Relaxed crystal structures

Gd2GeCl2 (P-3m1), relaxed in r2SCAN+rVV10:
{"group": "P-3m1", "cell": {"a": 4.123, "c": 9.106}, "sites": [["Gd", "2d", "1/3", "2/3", 0.1794], ["Ge", "1a", 0, 0, 0], ["Cl", "2d", "1/3", "2/3", 0.6513]]}
